Relaxed point defects in In3GaAs4 (P-43m)

Each is one defect in a periodic cell, named by the atoms that it adds and removes. Nearby atoms may have rearranged, and its site needn't be the most stable one. Unless it was free, the lattice is the bulk crystal's, which may come from another functional.

One interstitial H atom (As24Ga6HIn18, charge +1), loosely relaxed in r2SCAN+rVV10:
49
Lattice="-5.9729 -5.9729 5.9729 -5.9729 5.9729 5.9729 -5.9729 0 -11.9458" pbc="T T T"
As -7.417 1.422 -7.417
In -8.853 -2.885 -6.036
Ga -5.955 0.027 -5.983
In -8.959 2.954 -5.95
H -11.155 -5.081 -5.189
As -4.546 1.458 -4.563
As -7.354 -1.387 -4.53
As -10.512 1.406 -4.542
As -10.251 -4.259 -4.281
In -5.966 -2.985 -2.979
In -8.952 -0.004 -2.981
In -3.04 -0.021 -3.037
In -11.919 2.955 -2.99
In -5.975 2.983 -2.984
In -12.006 -2.88 -2.888
As -10.501 -1.387 -1.384
As -4.548 -1.429 -1.428
As -13.372 1.42 -1.437
As -7.407 1.434 -1.434
As -10.527 4.531 -1.429
In -8.945 -2.981 0.003
Ga -11.934 0.03 0.034
Ga -5.991 -0.008 -0.012
In -8.964 2.973 -0.001
As -13.371 -1.44 1.418
As -7.403 -1.429 1.436
As -4.559 1.419 1.41
As -7.415 4.534 1.426
As -10.509 1.442 1.455
In -5.958 -2.987 2.963
In -8.963 -0.012 2.99
In -3.022 0.018 2.975
In -5.997 2.953 2.952
In -14.857 -0.071 3.061
As -7.461 -4.523 4.484
As -10.518 -1.435 4.541
As -4.553 -1.432 4.535
As -7.409 1.424 4.54
As -4.516 4.49 4.5
As -13.351 1.438 4.567
Ga -6.282 5.669 5.671
In -8.988 -2.991 5.985
Ga -11.948 -0.017 5.979
Ga -5.979 0.002 5.968
In -8.998 2.948 5.954
As -7.415 -1.431 7.39
As -10.529 1.413 7.405
As -7.452 4.489 7.434
In -8.96 0.015 8.94

One interstitial H atom (As24Ga6HIn18, charge -1), loosely relaxed in r2SCAN+rVV10:
49
Lattice="-5.9729 -5.9729 5.9729 -5.9729 5.9729 5.9729 -5.9729 0 -11.9458" pbc="T T T"
As -7.436 -1.466 -10.398
In -8.939 0.053 -8.906
As -10.462 -1.406 -7.36
As -7.354 1.487 -7.388
Ga -11.939 0.004 -5.965
Ga -5.971 0.015 -5.97
In -9.005 -3.026 -5.855
In -8.901 2.995 -5.913
As -10.638 -4.656 -4.65
As -13.334 -1.408 -4.489
As -7.394 -1.417 -4.526
As -10.499 1.447 -4.52
As -4.539 1.438 -4.53
In -11.823 -3.009 -3.019
In -5.949 -2.955 -2.97
In -8.929 0.025 -2.964
In -2.943 0.033 -2.955
In -14.877 0.055 -2.967
In -11.892 3.005 -2.927
As -16.365 -1.458 -1.451
As -10.488 -1.405 -1.412
As -4.524 -1.409 -1.416
As -13.358 1.485 -1.38
As -7.382 1.473 -1.419
As -10.462 4.589 -1.41
In -8.95 -2.974 0.025
Ga -11.941 0.013 0.014
Ga -5.962 0.014 -0.009
In -8.943 3.012 0.025
As -7.385 -1.403 1.439
As -4.528 1.425 1.436
As -7.38 4.56 1.44
As -13.358 -1.385 1.487
As -10.493 1.445 1.451
In -11.907 -2.954 3
In -5.91 -2.92 2.987
In -8.924 0.023 3.014
In -14.971 0.117 2.951
In -5.928 3.014 3.004
As -7.425 -4.4 4.514
As -13.369 1.465 4.546
H -7.399 4.587 4.548
As -10.49 -1.398 4.569
As -7.375 1.453 4.564
Ga -6.454 5.501 5.492
In -8.954 -2.934 6.039
Ga -11.957 0.014 5.977
In -8.949 2.998 6.011
As -10.519 1.426 7.421

One interstitial Zn atom (As48Ga12In36Zn, charge +2), relaxed in r2SCAN+rVV10:
97
Lattice="5.9729 11.9458 5.9729 5.9729 5.9729 -11.9458 -5.9729 11.9458 -5.9729" pbc="T T T"
In 2.986 17.922 -14.803
As 4.521 13.362 -13.356
As 1.405 16.46 -13.352
As 4.555 25.328 -13.353
As 4.569 19.369 -13.346
Ga 5.98 11.952 -11.931
In 2.984 14.925 -11.919
Ga 0.004 17.918 -11.928
Ga 5.975 17.904 -11.921
In 2.984 20.902 -11.925
Ga 5.969 23.86 -11.943
As 4.543 10.511 -10.529
As 1.418 13.361 -10.506
As -1.462 16.503 -10.524
As 4.534 16.486 -10.507
As 1.427 19.347 -10.511
As 4.537 22.46 -10.507
As 7.373 25.298 -10.493
In 0.012 8.954 -8.963
In 3.008 11.953 -8.957
In 8.961 11.977 -8.954
In 5.969 14.93 -8.956
In 0.034 14.991 -9.008
In 2.982 17.916 -8.957
In 8.937 17.918 -8.962
In 0.001 20.901 -8.958
In 5.964 20.893 -8.958
In 2.983 23.894 -8.961
In 8.96 23.876 -8.953
In 5.956 26.871 -8.954
In 5.938 9.021 -8.896
As 4.554 7.387 -7.407
As 1.461 10.499 -7.424
As 7.432 10.533 -7.392
As -1.429 13.369 -7.393
As 4.556 13.369 -7.401
As 1.429 16.483 -7.389
As 7.396 16.49 -7.408
As 4.545 19.337 -7.405
As 10.493 19.363 -7.421
As 1.432 22.46 -7.414
As 7.399 22.455 -7.412
As 4.541 25.316 -7.401
In 3.012 8.957 -5.972
Zn -2.993 11.943 -5.967
Ga 0.112 11.936 -5.969
Ga 5.978 11.943 -5.961
In 3.009 14.927 -5.979
In 8.938 14.928 -5.979
In -2.988 15.064 -5.976
Ga 0.001 17.923 -5.975
Ga 5.972 17.909 -5.972
Ga 11.838 17.91 -5.973
In 2.988 20.897 -6
In 8.944 20.904 -5.973
Ga 5.981 23.886 -5.988
As 1.422 7.414 -4.564
As -4.549 13.379 -4.552
As 1.45 19.344 -4.558
As 7.398 19.35 -4.552
As 4.564 22.437 -4.569
As -1.429 10.515 -4.542
As 4.549 10.513 -4.544
As 1.454 13.393 -4.529
As 7.401 13.378 -4.542
As -1.409 16.516 -4.511
As 4.545 16.486 -4.544
As 10.485 16.473 -4.527
In 2.988 23.897 -3.117
In 2.987 6.006 -2.987
In 3.007 11.942 -2.988
In 0.01 14.93 -2.979
In 5.971 14.926 -2.989
In 2.987 17.902 -2.994
In 8.944 17.93 -2.986
In -0.047 20.846 -3.048
In 0.041 8.898 -2.918
As 1.405 4.575 -1.466
As 4.574 19.32 -1.454
As 4.546 7.409 -1.425
As 1.432 10.534 -1.434
As 4.546 13.376 -1.431
As 1.437 16.487 -1.433
As 7.403 16.489 -1.441
As 1.43 22.464 -1.436
In 2.988 8.957 -0.002
Ga 5.973 11.932 -0.02
In 2.988 14.921 -0.003
In 8.96 14.933 -0.022
Ga 5.98 17.89 0.006
In 2.988 20.77 -0.003
As 1.43 7.416 1.428
As 4.537 10.535 1.429
As 1.424 13.382 1.426
As 7.373 13.403 1.398
As 4.532 16.489 1.428
In 5.959 14.933 2.981

One interstitial Zn atom (As48Ga12In36Zn, charge +1, atomic moments summing to 0.6 μB), relaxed in r2SCAN+rVV10:
97
Lattice="5.9729 11.9458 5.9729 5.9729 5.9729 -11.9458 -5.9729 11.9458 -5.9729" pbc="T T T"
In 2.985 11.95 -14.932
Zn 2.983 20.901 -14.929
As 1.411 16.474 -13.365
Ga 0.002 11.943 -11.941
Ga 5.971 11.948 -11.946
In 2.991 14.924 -11.941
Ga -0.003 17.916 -11.936
In 2.989 20.908 -11.863
As 4.518 10.539 -10.529
As 1.424 13.385 -10.523
As -1.438 16.495 -10.517
As 4.528 16.487 -10.505
As 1.414 19.345 -10.499
As 4.551 22.483 -10.494
In -0.006 8.963 -8.959
In 5.885 8.965 -8.96
In 2.974 11.966 -8.954
In 0.004 14.941 -8.97
In 5.959 26.865 -8.962
In 5.967 14.941 -8.947
In 2.996 17.928 -8.948
In 5.975 20.902 -8.945
In 2.978 23.909 -8.947
As 4.527 7.396 -7.387
As 1.428 10.523 -7.411
As 7.395 10.531 -7.399
As -1.413 13.369 -7.418
As 4.534 13.388 -7.402
As 1.441 16.489 -7.418
As 7.404 16.499 -7.408
As 4.548 19.352 -7.394
As 1.433 22.469 -7.402
As 7.401 22.472 -7.407
As 4.544 25.322 -7.394
In -2.987 14.938 -6.06
Ga 0.002 5.97 -5.968
In 2.975 8.969 -5.969
Ga 0.008 11.943 -5.974
In 2.997 14.949 -5.975
In 8.947 14.936 -5.972
Ga 5.977 17.917 -5.967
Ga 11.907 17.867 -6.008
Ga 0.046 17.954 -6.013
In 2.997 20.916 -5.976
In 8.948 20.903 -5.981
Ga 5.932 11.981 -5.926
As -1.419 10.501 -4.56
As -4.554 13.372 -4.556
As 1.449 13.372 -4.561
As -1.426 16.503 -4.55
As 1.441 19.366 -4.55
As 1.424 7.411 -4.549
As 4.529 10.515 -4.532
As 7.397 13.393 -4.533
As 4.544 16.496 -4.54
As 10.496 16.485 -4.533
As 7.396 19.36 -4.545
As 4.543 22.471 -4.542
In 2.99 5.992 -2.997
In 0.005 8.95 -2.98
In 5.972 8.975 -2.976
In -2.987 11.858 -2.986
In 2.997 11.953 -2.976
In 0.084 14.935 -2.985
In 5.97 14.943 -2.976
In 2.998 17.937 -2.994
In 8.943 17.926 -2.988
In 0.002 20.909 -2.998
In 2.984 23.899 -3
As 1.416 4.566 -1.454
As -1.43 7.405 -1.43
As 4.545 7.415 -1.44
As 1.441 10.513 -1.444
As -1.418 13.364 -1.419
As 4.552 13.379 -1.426
As 1.452 16.51 -1.423
As 7.402 16.498 -1.429
As 4.552 19.35 -1.429
As -1.412 19.367 -1.413
As 1.439 22.459 -1.448
In 2.999 8.967 -0.006
Ga 0.041 11.896 0.042
Ga 5.978 11.944 0.006
In 3.001 14.929 0.001
In 8.959 14.936 -0.006
Ga 0.007 17.916 0.008
In 2.984 20.893 -0.014
As 1.414 7.431 1.413
As 4.539 10.526 1.431
As 1.432 13.394 1.431
As 7.401 13.387 1.423
As 4.538 16.498 1.43
As 1.429 19.355 1.428
In 2.986 6.062 2.986
In 2.984 11.952 2.985
In 5.965 14.929 2.975
As 4.539 13.386 4.539

One interstitial B atom (As24BGa6In18, charge +3), relaxed in r2SCAN+rVV10:
49
Lattice="-5.9729 -5.9729 5.9729 -5.9729 5.9729 5.9729 -5.9729 0 -11.9458" pbc="T T T"
As -7.388 1.426 -7.411
In -8.975 -2.674 -5.989
In -9.024 2.986 -6.036
Ga -5.984 0.071 -5.913
As -10.25 -4.71 -4.711
As -13.319 -1.455 -4.584
As -7.347 -1.376 -4.483
As -10.524 1.426 -4.506
As -4.542 1.51 -4.543
In -11.919 3.091 -3.069
In -3.021 0.021 -2.963
In -8.914 0.052 -2.98
In -11.949 -2.947 -2.946
In -5.893 2.963 -2.864
As -10.378 -1.487 -1.482
As -4.561 -1.448 -1.457
As -7.416 1.458 -1.403
As -10.619 4.466 -1.292
As -13.508 1.275 -1.194
In -8.876 -2.974 0.048
Ga -11.677 -0.024 -0.03
Ga -5.947 -0.014 -0.022
In -8.914 2.992 0.063
B -14.468 0.444 0.454
As -13.504 -1.186 1.298
As -7.35 -1.418 1.445
As -1.474 -1.387 1.416
As -4.556 1.448 1.387
As -7.423 4.6 1.446
As -10.434 1.423 1.475
In -6.063 2.926 2.906
In -5.972 -3.031 2.974
In -8.903 -0.033 3.01
In -3.013 0.062 2.954
In -11.929 2.946 2.972
In -14.972 -0.038 3.306
As -4.614 4.441 4.441
As -7.401 -4.543 4.546
As -4.61 -1.351 4.464
As -10.503 -1.378 4.566
As -13.315 1.446 4.601
As -7.425 1.448 4.553
Ga -5.974 5.89 5.867
In -8.961 -2.994 5.959
Ga -11.909 0.014 6.038
Ga -5.983 0.052 5.956
In -8.973 3.003 5.953
As -10.453 1.438 7.43
In -8.985 -0.114 8.933

One interstitial B atom (As24BGa6In18, charge +1), loosely relaxed in r2SCAN+rVV10:
49
Lattice="-5.9729 -5.9729 5.9729 -5.9729 5.9729 5.9729 -5.9729 0 -11.9458" pbc="T T T"
As -7.487 -1.434 -10.402
As -7.484 1.516 -7.32
Ga -5.932 0.091 -6.016
In -9.073 -2.885 -5.874
In -8.977 3.152 -5.89
As -10.605 -4.591 -4.581
As -7.337 -1.342 -4.618
As -13.44 -1.302 -4.464
As -4.632 1.523 -4.466
As -10.58 1.556 -4.484
In -12.124 -3.085 -3.107
In -8.832 0.168 -3.139
In -6.072 -2.883 -2.892
In -3.068 0.063 -2.919
In -14.96 0.072 -2.8
In -12.032 3 -2.825
As -9.794 -2.151 -2.143
As -4.601 -1.375 -1.357
As -7.476 1.554 -1.4
As -10.513 4.609 -1.434
As -13.39 1.448 -1.125
Ga -11.088 -0.77 -0.871
Ga -6.026 0.084 0.016
In -9.122 2.99 0.072
In -8.828 -3.094 0.184
B -12.261 0.359 0.311
As -13.342 -1.127 1.398
As -10.814 1.44 1.439
As -7.47 -1.311 1.497
As -4.6 1.479 1.481
As -7.532 4.547 1.498
In -12.021 -2.804 3.009
In -14.964 0.118 3.042
In -9.132 0.069 3.008
In -6.077 2.993 3.014
In -6.054 -2.921 3.06
In -3.058 0.057 3.056
As -7.458 -4.517 4.612
As -10.526 -1.419 4.636
As -4.624 -1.354 4.608
As -13.308 1.388 4.648
As -7.533 1.485 4.574
As -4.628 4.528 4.557
Ga -6.041 0.101 6.006
Ga -6.056 5.904 5.987
In -8.97 -2.954 6.065
Ga -11.94 -0.052 6.1
In -9.055 3.016 6.066
As -10.565 1.458 7.537

One interstitial B atom (As24BGa6In18, charge +2, atomic moments summing to 0.6 μB), loosely relaxed in r2SCAN+rVV10:
49
Lattice="-5.9729 -5.9729 5.9729 -5.9729 5.9729 5.9729 -5.9729 0 -11.9458" pbc="T T T"
As -7.485 -1.439 -10.407
As -7.468 1.517 -7.339
Ga -5.939 0.113 -6.006
In -9.095 -2.86 -5.879
In -8.992 3.138 -5.93
As -10.573 -4.609 -4.605
As -7.327 -1.376 -4.62
As -13.428 -1.308 -4.469
As -10.574 1.543 -4.506
As -4.613 1.526 -4.479
In -12.095 -3.09 -3.133
In -8.831 0.174 -3.146
In -6.061 -2.868 -2.865
In -3.052 0.067 -2.926
In -14.977 0.047 -2.82
In -12.014 2.999 -2.849
As -9.885 -2.024 -2.046
As -4.574 -1.372 -1.357
As -7.456 1.539 -1.411
As -10.534 4.59 -1.413
As -13.383 1.429 -1.134
Ga -11.203 -0.693 -0.752
Ga -6.009 0.078 0.017
In -9.097 2.985 0.053
In -8.802 -3.097 0.16
B -12.393 0.447 0.44
As -13.357 -1.155 1.408
As -10.805 1.42 1.431
As -7.452 -1.32 1.486
As -4.589 1.479 1.473
As -7.528 4.543 1.496
In -11.986 -2.815 3.023
In -9.111 0.039 3.013
In -3.05 0.059 3.042
In -6.071 2.984 3
In -6.045 -2.932 3.054
In -14.998 0.115 3.073
As -4.64 4.527 4.544
As -7.448 -4.516 4.609
As -10.515 -1.418 4.641
As -4.623 -1.347 4.587
As -13.29 1.366 4.616
As -7.527 1.482 4.56
Ga -6.048 0.093 5.992
Ga -6.062 5.898 5.981
In -8.96 -2.96 6.059
Ga -11.937 -0.059 6.104
In -9.04 3.002 6.058
As -10.559 1.457 7.526

One interstitial S atom (As24Ga6In18S, charge -2), loosely relaxed in r2SCAN+rVV10:
49
Lattice="-5.9729 -5.9729 5.9729 -5.9729 5.9729 5.9729 -5.9729 0 -11.9458" pbc="T T T"
In -8.937 -0.038 -8.911
As -7.368 1.586 -7.563
As -10.507 -1.433 -7.318
Ga -5.845 0.272 -6.161
In -8.933 2.996 -5.972
Ga -11.96 0.039 -5.946
In -8.927 -2.991 -5.824
As -10.727 -4.799 -4.823
As -7.153 -1.171 -4.824
As -13.334 -1.42 -4.52
As -10.483 1.436 -4.524
S -8.743 -3.19 -3.231
In -11.735 -3.013 -3.154
In -8.841 -0.105 -3.098
In -3.125 -0.038 -3.068
In -6.16 -2.988 -3.032
In -11.919 3.019 -2.981
In -14.854 -0.029 -2.869
As -4.656 -1.457 -1.455
As -10.442 4.654 -1.529
As -10.48 -1.383 -1.422
As -7.425 1.432 -1.446
As -13.332 1.475 -1.364
In -8.781 -2.999 -0.122
Ga -11.889 0.01 0.001
Ga -5.98 0.034 0.012
In -9.007 3.01 -0.044
As -10.439 -4.387 1.364
As -13.355 -1.386 1.425
As -4.498 1.394 1.443
As -7.375 -1.41 1.458
As -10.541 1.472 1.461
As -7.442 4.413 1.533
In -14.87 0.171 2.913
In -11.945 -2.962 2.999
In -9.01 -0.025 2.996
In -5.977 2.859 3.013
In -5.972 -2.985 3.05
As -7.516 -4.608 4.444
As -4.58 4.463 4.509
As -10.485 -1.485 4.621
As -7.466 1.4 4.571
As -13.136 1.199 4.763
Ga -6.204 5.797 5.835
In -8.893 -3.022 6.002
In -9.111 2.912 5.958
Ga -11.865 -0.16 6.224
As -7.53 4.418 7.385
As -10.479 1.365 7.556

One interstitial S atom (As24Ga6In18S), loosely relaxed in r2SCAN+rVV10:
49
Lattice="-5.9729 -5.9729 5.9729 -5.9729 5.9729 5.9729 -5.9729 0 -11.9458" pbc="T T T"
As -7.422 1.427 -7.496
In -8.775 -2.8 -5.985
Ga -5.939 0.11 -6.044
In -8.961 2.943 -6.006
S -11.61 -4.271 -5.492
As -10.522 1.426 -4.559
As -13.376 -1.421 -4.536
As -7.272 -1.274 -4.535
As -9.969 -3.993 -3.976
In -3.192 -0.098 -3.191
In -6.032 -2.968 -2.953
In -8.963 0.018 -3.007
In -11.991 2.929 -3.003
In -11.959 -2.767 -2.777
As -7.403 1.434 -1.454
As -4.577 -1.448 -1.431
As -13.425 1.416 -1.407
As -10.578 4.503 -1.441
As -10.477 -1.256 -1.285
In -8.893 -2.929 -0.012
Ga -5.974 0.012 -0.019
In -8.982 2.955 -0.034
Ga -11.956 0.106 0.098
As -10.54 -4.436 1.33
As -13.38 -1.453 1.399
As -7.358 -1.414 1.45
As -4.537 1.436 1.374
As -7.432 4.502 1.385
As -10.523 1.496 1.501
In -3.031 -0.023 2.914
In -6.004 2.928 2.928
In -11.941 -2.97 2.996
In -6.008 -3.042 3.031
In -8.981 -0.029 2.97
In -14.888 -0.14 3.055
As -7.632 -4.666 4.292
As -4.541 -1.445 4.534
As -7.42 1.4 4.516
As -4.55 4.452 4.465
As -10.495 -1.448 4.562
As -13.378 1.391 4.568
Ga -6.272 5.692 5.671
In -8.885 -3.046 5.935
In -9.019 2.905 5.938
Ga -11.941 -0.025 5.983
Ga -5.977 -0.006 5.958
As -10.56 1.416 7.415
As -7.488 4.43 7.382
In -8.998 -0.004 8.938

One interstitial S atom (As24Ga6In18S, charge +2), loosely relaxed in r2SCAN+rVV10:
49
Lattice="-5.9729 -5.9729 5.9729 -5.9729 5.9729 5.9729 -5.9729 0 -11.9458" pbc="T T T"
As -7.203 1.303 -7.575
In -8.965 -2.937 -5.981
Ga -5.874 -0.074 -5.985
In -9.046 1.938 -5.998
S -9.422 4.347 -5.42
As -7.379 -1.414 -4.558
As -4.538 1.415 -4.551
As -10.518 -4.434 -4.512
As -10.762 1.104 -4.356
In -14.78 0.172 -3.07
In -6.043 2.979 -3.106
In -11.825 3.152 -3.074
In -5.931 -2.904 -2.97
In -11.942 -2.815 -3.032
In -2.951 0.036 -2.977
In -8.902 -0.092 -2.895
As -7.398 1.475 -1.455
As -13.313 1.626 -1.506
As -10.525 -1.418 -1.36
As -4.505 -1.365 -1.424
As -16.456 -1.107 -1.445
As -10.362 4.557 -1.434
As -7.337 -4.394 -1.336
Ga -11.85 0.234 -0.133
Ga -5.977 0.037 -0.025
In -8.97 -2.948 0.083
In -8.844 3.026 0.06
As -7.409 -1.356 1.416
As -13.305 -1.061 1.429
As -4.551 1.434 1.435
As -10.48 1.531 1.44
As -7.295 4.578 1.519
In -5.957 -2.904 2.929
In -2.949 -0.055 2.873
In -8.954 0.051 2.96
In -14.909 0.248 3.123
In -5.892 2.957 3.08
As -10.617 -1.365 4.422
As -7.452 -4.38 4.482
As -4.519 -1.397 4.505
As -7.408 1.437 4.558
In -9.142 -2.973 5.875
Ga -6.11 -0.143 5.919
In -8.967 3.004 5.943
Ga -6.071 -5.727 5.966
Ga -11.932 0.037 5.978
As -7.556 -1.496 7.343
As -7.346 4.571 7.284
As -10.509 1.472 7.394

One interstitial S atom (As24Ga6In18S, charge -1, atomic moments summing to 0.6 μB), loosely relaxed in r2SCAN+rVV10:
49
Lattice="-5.9729 -5.9729 5.9729 -5.9729 5.9729 5.9729 -5.9729 0 -11.9458" pbc="T T T"
In -8.945 -0.034 -8.919
As -7.374 1.558 -7.536
As -10.522 -1.426 -7.338
Ga -5.827 0.266 -6.158
In -8.942 2.995 -5.973
In -8.917 -2.97 -5.9
Ga -11.968 0.03 -5.944
As -10.719 -4.737 -4.801
As -7.187 -1.171 -4.782
As -13.359 -1.413 -4.521
As -10.492 1.439 -4.533
S -8.659 -3.192 -3.313
In -11.783 -2.987 -3.132
In -8.863 -0.048 -3.075
In -6.074 -2.97 -3.045
In -3.088 -0.031 -3.039
In -11.921 3.006 -2.979
In -14.894 -0.019 -2.893
As -10.446 4.643 -1.517
As -10.474 -1.397 -1.434
As -4.629 -1.443 -1.439
As -7.408 1.436 -1.439
As -13.338 1.455 -1.381
In -8.795 -2.982 -0.099
Ga -11.9 -0.005 -0.011
Ga -5.979 0.028 0.023
In -8.997 2.998 -0.04
As -10.437 -4.409 1.374
As -13.355 -1.403 1.422
As -10.536 1.448 1.437
As -4.501 1.399 1.442
As -7.381 -1.41 1.469
As -7.453 4.4 1.544
In -14.868 0.155 2.9
In -11.939 -2.966 2.997
In -5.978 -2.998 3.042
In -9.008 -0.022 3.002
In -5.967 2.863 3.022
As -7.477 -4.611 4.492
As -4.58 4.473 4.523
As -10.494 -1.48 4.612
As -7.457 1.398 4.57
As -13.144 1.248 4.737
Ga -6.185 5.77 5.893
In -8.903 -3.019 5.997
In -9.098 2.901 5.958
Ga -11.912 -0.191 6.2
As -7.536 4.402 7.409
As -10.519 1.362 7.512

One interstitial S atom (As24Ga6In18S, charge +1, atomic moments summing to 0.6 μB), loosely relaxed in r2SCAN+rVV10:
49
Lattice="-5.9729 -5.9729 5.9729 -5.9729 5.9729 5.9729 -5.9729 0 -11.9458" pbc="T T T"
As -7.428 1.412 -7.484
In -8.78 -2.753 -6.073
Ga -5.932 0.092 -6.042
In -8.974 2.941 -5.999
S -11.477 -4.246 -5.399
As -10.536 1.416 -4.56
As -7.284 -1.3 -4.532
As -9.863 -3.972 -3.899
In -3.139 -0.088 -3.151
In -6.015 -2.999 -2.967
In -8.968 0.016 -3.014
In -11.989 2.934 -3.007
In -12.046 -2.754 -2.802
As -7.414 1.432 -1.463
As -4.582 -1.445 -1.448
As -13.429 1.408 -1.415
As -10.577 4.492 -1.438
As -10.477 -1.301 -1.318
In -8.904 -2.966 -0.013
Ga -5.99 0.006 -0.036
In -8.977 2.951 -0.027
Ga -11.966 0.081 0.074
As -10.528 -4.468 1.352
As -13.373 -1.472 1.388
As -7.385 -1.414 1.428
As -4.563 1.438 1.368
As -7.43 4.504 1.387
As -10.519 1.466 1.476
In -3.047 -0.002 2.905
In -6.01 2.943 2.935
In -11.939 -2.987 2.989
In -6.023 -3.024 2.991
In -8.975 -0.026 2.971
In -14.841 -0.187 3.091
As -7.586 -4.64 4.352
As -10.51 -1.44 4.539
As -4.578 -1.419 4.505
As -7.425 1.411 4.518
As -4.553 4.467 4.486
As -13.357 1.383 4.578
Ga -6.257 5.705 5.712
In -8.942 -3.027 5.926
In -9.024 2.927 5.926
Ga -11.932 -0.032 5.993
Ga -5.994 0.006 5.957
As -7.448 -1.405 7.386
As -10.558 1.428 7.406
As -7.493 4.448 7.394
In -9.022 0.01 8.941

One interstitial C atom (As24CGa6In18, charge +2), loosely relaxed in r2SCAN+rVV10:
49
Lattice="-5.9729 -5.9729 5.9729 -5.9729 5.9729 5.9729 -5.9729 0 -11.9458" pbc="T T T"
In -8.814 0.099 -9.039
As -10.37 4.214 -7.531
As -10.463 -1.23 -7.446
As -7.211 1.391 -7.428
In -8.862 -2.717 -6.061
Ga -11.946 0.093 -5.966
Ga -11.948 5.069 -5.966
C -11.933 -4.93 -5.946
Ga -5.813 0.007 -5.892
In -8.82 2.814 -5.948
As -10.692 -4.222 -4.719
As -7.349 -1.334 -4.485
As -10.49 1.425 -4.498
As -4.41 1.427 -4.396
In -5.974 -2.978 -2.991
In -12.041 -2.725 -2.899
In -8.938 0.034 -2.922
In -2.798 0.016 -2.777
In -11.917 2.853 -2.839
As -10.493 4.556 -1.456
As -4.508 -1.454 -1.429
As -7.377 1.47 -1.4
As -10.482 -1.373 -1.349
As -13.449 1.408 -1.299
Ga -5.944 -0.012 -0.058
In -8.959 -3.025 0.006
In -8.962 3.009 0.001
Ga -11.966 -0.009 0.083
As -4.452 1.4 1.316
As -13.406 -1.457 1.442
As -7.429 -1.382 1.367
As -10.533 1.473 1.42
As -7.421 4.549 1.462
In -15.1 0.028 2.796
In -5.991 2.852 2.843
In -5.877 -2.741 2.918
In -8.969 0.034 2.935
In -11.94 -2.981 3.002
As -13.493 1.429 4.419
As -10.563 -1.334 4.494
As -7.42 1.43 4.508
As -7.212 -4.237 4.759
Ga -12.093 0 5.91
In -9.106 2.806 5.951
In -9.05 -2.725 6.066
As -10.702 1.386 7.443
As -7.456 -1.229 7.457
As -7.552 4.199 7.536
In -9.085 0.107 9.051

One interstitial C atom (As24CGa6In18, charge +4), loosely relaxed in r2SCAN+rVV10:
49
Lattice="-5.9729 -5.9729 5.9729 -5.9729 5.9729 5.9729 -5.9729 0 -11.9458" pbc="T T T"
As -7.4 1.418 -7.39
In -9.018 -2.651 -6.005
In -9.063 2.966 -6.047
Ga -5.995 0.07 -5.893
As -10.122 -4.822 -4.797
As -7.359 -1.394 -4.497
As -10.528 1.412 -4.499
As -4.528 1.492 -4.549
In -11.793 3.252 -3.217
In -3.006 0.005 -2.957
In -8.889 0.055 -2.995
In -12.102 -2.77 -2.785
In -5.769 2.838 -2.735
As -10.317 -1.486 -1.47
As -4.57 -1.453 -1.469
As -7.433 1.437 -1.375
As -10.642 4.45 -1.254
As -13.575 1.196 -1.063
Ga -11.621 -0.043 -0.031
Ga -5.945 -0.034 -0.022
In -8.848 -3 0.059
In -8.915 2.987 0.086
C -14.478 0.378 0.429
As -13.563 -1.105 1.249
As -7.35 -1.42 1.444
As -1.494 -1.341 1.376
As -4.555 1.444 1.369
As -7.415 4.603 1.441
As -10.435 1.419 1.492
In -3.02 0.083 2.948
In -6.08 2.901 2.872
In -5.969 -3.013 2.965
In -8.894 -0.037 3.004
In -11.94 2.941 2.968
In -14.988 -0.054 3.355
As -4.63 4.417 4.417
As -7.394 -4.522 4.528
As -4.626 -1.319 4.451
As -7.437 1.46 4.545
As -10.481 -1.365 4.583
As -13.303 1.429 4.602
Ga -5.986 5.882 5.804
Ga -5.991 0.081 5.936
In -8.981 3.008 5.941
In -8.949 -2.996 5.967
Ga -11.902 0.017 6.047
As -7.357 -1.417 7.348
As -10.455 1.454 7.427
In -9.024 -0.113 8.926

One interstitial C atom (As24CGa6In18), loosely relaxed in r2SCAN+rVV10:
49
Lattice="-5.9729 -5.9729 5.9729 -5.9729 5.9729 5.9729 -5.9729 0 -11.9458" pbc="T T T"
As -7.415 1.511 -7.506
In -9.045 -2.99 -6.099
Ga -5.952 0.079 -6.134
In -8.963 3.021 -5.995
As -7.519 -1.265 -4.814
As -10.505 -4.597 -4.644
As -10.558 1.468 -4.611
In -6.27 -2.833 -3.22
In -11.94 -3.014 -3.146
In -8.963 0.074 -3.093
In -11.921 3.083 -3.063
In -3.06 -0.013 -3.001
In -14.778 -0.036 -2.907
C -7.716 -4.088 -2.042
As -10.59 -1.351 -1.608
As -4.672 -1.481 -1.53
As -7.421 1.437 -1.486
As -10.424 4.639 -1.53
As -13.292 1.504 -1.442
As -6.624 -4.174 -0.536
In -9.061 -2.928 -0.266
In -9.039 2.951 -0.057
Ga -11.933 0.018 -0.015
Ga -6.037 -0.046 -0.042
As -10.479 -4.518 1.307
As -1.491 -1.429 1.346
As -7.533 -1.452 1.368
As -13.376 -1.381 1.416
As -4.58 1.394 1.368
As -10.606 1.475 1.453
As -7.519 4.328 1.579
In -11.941 -2.993 2.91
In -6.008 -3.001 2.885
In -2.992 0.015 2.934
In -9.036 0.018 2.993
In -14.784 0.217 2.995
In -5.954 2.862 3.039
As -4.603 -1.411 4.438
As -7.428 -4.547 4.465
As -10.578 -1.454 4.546
As -7.451 1.385 4.563
In -8.99 -3.024 5.909
Ga -6 -0.028 5.945
In -9.064 2.951 5.929
Ga -6.007 5.952 5.894
Ga -11.908 -0.325 6.323
As -7.43 -1.463 7.335
As -10.397 1.322 7.528
As -10.512 -1.441 10.462
